Relaxed structures: R-3m CdCN2(11-20) on Fd-3m Ge(110)

3 cells of CdCN2(11-20) on 4 of Ge(110), with [1-102] along [1-1-1]; the film is strained by +3.2% and −1.7% in the plane and −0.8% along its normal. The learned potential PET-MAD placed the film on the substrate, for up to three pairs of terminations. DFT then relaxed up to 6 Å on each side of the interface, with the rest of the substrate held and the rest of the film rigid, and the same atoms of each slab alone.

The strained slab of R-3m CdCN2(11-20) alone (33 C, 33 Cd and 66 N atoms), relaxed in r2SCAN+rVV10:
132
Lattice="8.0016 5.658 0 -8.0016 5.658 0 0 0 30.72" pbc="T T F"
C -3.687 4.744 6.637
C 1.647 4.744 6.637
C -1.02 10.402 6.637
N -4.707 4.059 6.656
N 0.627 4.059 6.656
N -2.667 5.43 6.653
N 2.667 5.43 6.653
N -2.04 9.717 6.656
N 0 11.088 6.653
Cd 0.312 1.915 6.786
Cd -2.355 7.573 6.786
Cd 2.98 7.573 6.786
Cd -6.357 4.744 8.263
Cd -1.022 4.744 8.263
Cd 4.312 4.744 8.263
N 1.863 1.409 8.417
C -2.356 1.915 8.415
N -1.241 2.421 8.414
N -0.804 7.067 8.417
N 4.53 7.067 8.417
C -5.023 7.573 8.415
C 0.311 7.573 8.415
N -3.908 8.079 8.414
N 1.426 8.079 8.414
Cd 0.309 1.915 10.149
N -4.836 4.293 10.099
N 0.498 4.293 10.099
N 5.833 4.293 10.1
C -3.692 4.744 10.102
C 1.642 4.744 10.102
N -2.548 5.195 10.097
N 2.786 5.195 10.097
Cd -2.358 7.573 10.149
Cd 2.976 7.573 10.149
C -1.025 10.402 10.102
N 0.119 10.853 10.097
N 1.835 1.465 11.854
C -2.36 1.915 11.854
N -1.22 2.365 11.854
Cd -6.361 4.744 11.854
Cd -1.026 4.744 11.854
Cd 4.308 4.744 11.854
N -0.832 7.123 11.854
N 4.502 7.123 11.854
C -5.027 7.573 11.854
C 0.307 7.573 11.854
N -3.887 8.023 11.854
N 1.447 8.023 11.854
Cd 0.307 1.915 13.607
N -4.833 4.294 13.607
N 0.501 4.294 13.607
N 5.836 4.294 13.607
C -3.693 4.744 13.607
C 1.641 4.744 13.607
N -2.554 5.194 13.607
N 2.781 5.194 13.607
Cd -2.36 7.573 13.607
Cd 2.975 7.573 13.607
C -1.026 10.402 13.607
N 0.113 10.852 13.607
N 1.835 1.465 15.36
C -2.36 1.915 15.36
N -1.22 2.365 15.36
Cd -6.361 4.744 15.36
Cd -1.026 4.744 15.36
Cd 4.308 4.744 15.36
N -0.832 7.123 15.36
N 4.502 7.123 15.36
C -5.027 7.573 15.36
C 0.307 7.573 15.36
N -3.887 8.023 15.36
N 1.447 8.023 15.36
Cd 0.307 1.915 17.113
N -4.833 4.294 17.113
N 0.501 4.294 17.113
N 5.836 4.294 17.113
C -3.693 4.744 17.113
C 1.641 4.744 17.113
N -2.554 5.194 17.113
N 2.781 5.194 17.113
Cd -2.36 7.573 17.113
Cd 2.975 7.573 17.113
C -1.026 10.402 17.113
N 0.113 10.852 17.113
N 1.835 1.465 18.866
C -2.36 1.915 18.865
N -1.22 2.365 18.865
Cd -6.361 4.744 18.865
Cd -1.026 4.744 18.865
Cd 4.308 4.744 18.865
N -0.832 7.123 18.866
N 4.502 7.123 18.866
C -5.027 7.573 18.865
C 0.307 7.573 18.865
N -3.887 8.023 18.865
N 1.447 8.023 18.865
Cd 0.309 1.914 20.561
N -4.83 4.276 20.622
N 0.504 4.276 20.622
N 5.839 4.276 20.622
C -3.693 4.742 20.616
C 1.641 4.742 20.616
N -2.557 5.21 20.623
N 2.778 5.21 20.623
Cd -2.358 7.572 20.561
Cd 2.976 7.572 20.561
C -1.026 10.4 20.616
N 0.11 10.868 20.623
N 1.888 1.365 22.277
C -2.354 1.914 22.291
N -1.262 2.464 22.282
N -0.779 7.023 22.277
N 4.555 7.023 22.277
C -5.021 7.572 22.291
C 0.313 7.572 22.291
N -3.929 8.122 22.282
N 1.405 8.122 22.282
Cd -6.356 4.744 22.493
Cd -1.022 4.744 22.493
Cd 4.313 4.744 22.493
Cd 0.314 1.913 23.878
Cd -2.353 7.571 23.878
Cd 2.981 7.571 23.878
N -4.709 4.057 24.1
N 0.625 4.057 24.1
C -3.688 4.742 24.107
C 1.646 4.742 24.107
N -2.668 5.427 24.098
N 2.667 5.427 24.098
N -2.042 9.715 24.1
C -1.021 10.4 24.107
N 0 11.085 24.098
